Relaxed structures from a DFT study of these cases:
- a single Ir adatom on Si(100)-(2×1), with one H on each dimer atom
- a 2-atom Ir cluster on Si(100)-(2×1), with one H on each dimer atom
- a 3-atom Ir cluster on Si(100)-(2×1), with one H on each dimer atom

They can include metastable forms and reference structures, such as a clean host or a free molecule. Learned potentials proposed many of the starting structures, and made any amorphous part.

A slab (H24Ir3Si56), relaxed in rev-vdW-DF2 with the first 32 atoms held:
83
Lattice="10.8715 0 0 0 10.8715 0 0 0 28.8" pbc="T T F"
H 0.804 0.807 2.006
H 6.238 0.805 2
H 1.911 1.913 2.006
H 7.349 1.916 2
H 3.522 3.525 2.006
H 8.956 3.523 2
H 4.629 4.631 2.006
H 10.066 4.633 2
H 0.802 6.241 2
H 6.24 6.243 2.006
H 7.347 7.349 2.006
H 1.913 7.351 2
H 3.52 8.959 2
H 8.958 8.961 2.006
H 4.631 10.069 2
H 10.064 10.067 2.006
Si -0.001 0.001 2.928
Si 5.434 0.001 2.928
Si 2.716 2.719 2.928
Si 8.152 2.719 2.928
Si -0.001 5.437 2.928
Si 5.434 5.437 2.928
Si 2.716 8.155 2.928
Si 8.152 8.155 2.928
Si 4.076 1.36 4.287
Si 9.511 1.36 4.287
Si 1.358 4.078 4.287
Si 6.793 4.078 4.287
Si 4.076 6.796 4.287
Si 9.511 6.796 4.287
Si 1.358 9.514 4.287
Si 6.793 9.514 4.287
Si 5.459 2.713 5.646
Si 8.14 5.439 5.636
Si 0.002 8.165 5.643
Si 2.724 10.848 5.649
Si 8.128 0.012 5.678
Si 10.863 2.698 5.65
Si 2.733 5.448 5.655
Si 5.417 8.183 5.678
Si 1.332 1.294 6.994
Si 9.434 4.016 6.984
Si 4.141 4.105 6.989
Si 6.804 6.812 6.999
Si 1.421 6.876 7.008
Si 9.492 9.493 7.008
Si 6.78 1.383 7.087
Si 4.054 9.532 7.098
Si 2.831 2.608 8.221
Si 0.021 5.405 8.161
Si 5.481 5.477 8.38
Si 8.178 8.119 8.405
Si 10.83 10.823 8.386
Si 5.389 0.058 8.471
Si 8.082 2.78 8.506
Si 2.675 8.22 8.536
Si 1.417 4.02 9.384
Si 9.597 6.632 9.682
Si 6.786 9.512 9.739
Si 9.554 1.399 9.752
Si 4.1 6.782 9.781
Si 3.999 1.436 9.86
Si 6.838 4.287 9.92
Si 1.15 9.471 9.932
Si 0.45 2.437 10.905
Si 3.035 4.992 10.865
Si 2.08 0.587 11.042
Si 4.864 3.349 11.03
Ir 8.711 5.083 11.107
Ir 0.293 7.613 11.113
Si 5.67 7.966 11.121
Si 8.305 10.753 11.074
Ir 0.672 4.818 11.569
Si 9.289 8.667 11.645
Si 7.606 6.876 12.002
H 4.988 8.698 12.249
H 7.595 0.462 12.267
H 10.038 4.746 12.404
H 0.861 6.328 12.378
H 2.466 0.32 12.471
H 5.126 2.974 12.464
H 1.363 4.104 12.804
H 7.434 6.752 13.498
